Relaxed structures from a DFT study of the aqueous cleavage of the Si-O bond of Si(OSiH3)F2-OSiH3 (a cluster model of SiO2) by HCl; 3 further explicit waters, its parts already together

They can include metastable forms and fragments. Learned potentials proposed many of the starting structures.

The reactants' complex (1 Cl, 2 F, 13 H, 5 O and 3 Si atoms, singlet), relaxed in B3LYP-D4 in a continuum of water:
24
pbc="F F F"
F 1.391 0.112 1.127
Si 1.419 1.261 0.021
F 2.748 2.08 0.386
O 0.189 2.251 0.206
Si -1.321 2.874 -0.063
O 1.631 0.639 -1.428
Si 1.169 0.186 -2.952
Cl -1.554 -0.548 -0.845
O 0.074 -2.459 2.389
O 0.442 -2.758 -0.074
O -1.642 -0.639 2.228
H -2.299 2.221 0.832
H -1.232 4.315 0.272
H -1.695 2.719 -1.483
H 2.321 0.485 -3.836
H -0.004 0.971 -3.388
H 0.894 -1.264 -2.978
H -1.679 -0.515 1.241
H 0.28 -2.639 1.369
H -0.322 -3.263 2.768
H 1.333 -2.488 -0.347
H -0.168 -2.056 -0.43
H -0.652 -1.692 2.4
H -1.32 0.205 2.583

The products' complex (1 Cl, 2 F, 13 H, 5 O and 3 Si atoms, singlet), relaxed in B3LYP-D4 in a continuum of water:
24
pbc="F F F"
F 3.4 0.081 -0.611
Si 1.917 -0.431 -0.206
F 1.33 1.156 -0.197
O 0.93 -0.892 -1.418
Si 0.575 -2.165 -2.413
O -1.309 1.482 -0.341
Si -2.201 0.603 -1.448
Cl 2.858 -2.623 -0.093
O -1.711 1.89 2.167
O 0.396 1.095 3.141
O 1.506 -0.606 1.389
H 1.772 -2.605 -3.163
H -0.001 -3.293 -1.649
H -0.436 -1.662 -3.372
H -1.669 0.825 -2.811
H -2.176 -0.841 -1.123
H -3.581 1.122 -1.331
H 0.84 0.493 2.483
H -1.635 1.728 1.161
H -0.773 1.539 2.619
H -2.443 1.341 2.501
H 1.007 1.837 3.283
H -0.328 1.39 -0.35
H 1.735 -1.464 1.781

An intermediate (1 Cl, 2 F, 13 H, 5 O and 3 Si atoms, singlet), relaxed in B3LYP-D4 in a continuum of water:
24
pbc="F F F"
F 0.698 1.62 0.742
Si -0.584 1.43 -0.3
F -0.889 3.019 -0.316
O -1.416 0.459 0.729
Si -2.87 -0.349 0.837
O 0.338 0.774 -1.49
Si 0.234 0.322 -3.092
Cl -2.496 1.316 -1.827
O 0.292 -0.445 2.81
O 2.256 -1.507 1.658
O 2.748 -0.289 -0.476
H -2.796 -1.04 2.148
H -3.011 -1.362 -0.229
H -4.013 0.586 0.851
H 1.615 -0.09 -3.441
H -0.159 1.459 -3.95
H -0.67 -0.832 -3.272
H -0.295 -0.056 2.124
H 1.419 -1.088 2.136
H -0.253 -1.094 3.283
H 2.455 -0.986 0.763
H 2.045 -2.43 1.43
H 1.94 0.181 -0.783
H 3.415 0.403 -0.336

An intermediate (1 Cl, 2 F, 13 H, 5 O and 3 Si atoms, singlet), relaxed in B3LYP-D4 in a continuum of water:
24
pbc="F F F"
F 2.131 1.885 -0.593
Si 0.561 1.277 -0.697
F 0.371 1.915 -2.18
O 0.027 2.07 0.635
Si 0.71 2.959 1.85
O 1.011 -0.296 -0.594
Si 2.408 -1.148 -0.375
Cl -1.679 -1.376 -3.102
O -1.354 -2.801 -0.579
O -1.25 0.703 -0.915
O -1.907 -0.972 1.123
H -0.367 3.251 2.824
H 1.259 4.23 1.322
H 1.787 2.189 2.517
H 2.037 -2.58 -0.329
H 3.058 -0.763 0.901
H 3.344 -0.914 -1.5
H -1.976 -3.551 -0.526
H -1.597 -2.12 0.157
H -1.481 -2.338 -1.5
H -1.577 0.203 -0.123
H -1.401 0.091 -1.692
H -2.808 -0.987 1.487
H -1.308 -0.927 1.888

An intermediate (1 Cl, 2 F, 13 H, 5 O and 3 Si atoms, singlet), relaxed in B3LYP-D4 in a continuum of water:
24
pbc="F F F"
F -0.435 2.038 -1.799
Si 0.224 0.767 -0.936
F 1.23 1.774 -0.07
O -0.849 -0.391 -1.553
Si -1.857 -0.533 -2.835
O 0.884 -0.632 0.097
Si 0.448 -2.26 -0.123
Cl 1.799 0.402 -2.479
O -1.035 1.101 0.462
O 2.088 -0.077 2.239
O -0.026 1.584 2.868
H -3.062 0.319 -2.661
H -1.192 -0.16 -4.107
H -2.282 -1.952 -2.908
H 0.738 -2.695 -1.499
H 1.341 -2.966 0.825
H -0.956 -2.495 0.264
H -0.594 1.319 3.611
H 1.449 -0.389 0.94
H -0.682 1.288 1.385
H 2.916 0.414 2.119
H 1.444 0.571 2.612
H 0.156 2.527 3.01
H -1.747 0.445 0.539

A reactant or product on its own (1 Cl, 2 F, 3 H, 1 O and 2 Si atoms, singlet), relaxed in B3LYP-D4 in a continuum of water:
9
pbc="F F F"
F 0.983 -1.362 2.071
Si 0.262 -1.371 0.653
F 1.07 -2.42 -0.228
Cl -1.624 -2.072 0.904
O 0.31 0.063 -0.002
Si -0.157 1.497 -0.705
H 0.65 1.675 -1.93
H 0.105 2.581 0.265
H -1.598 1.41 -1.027
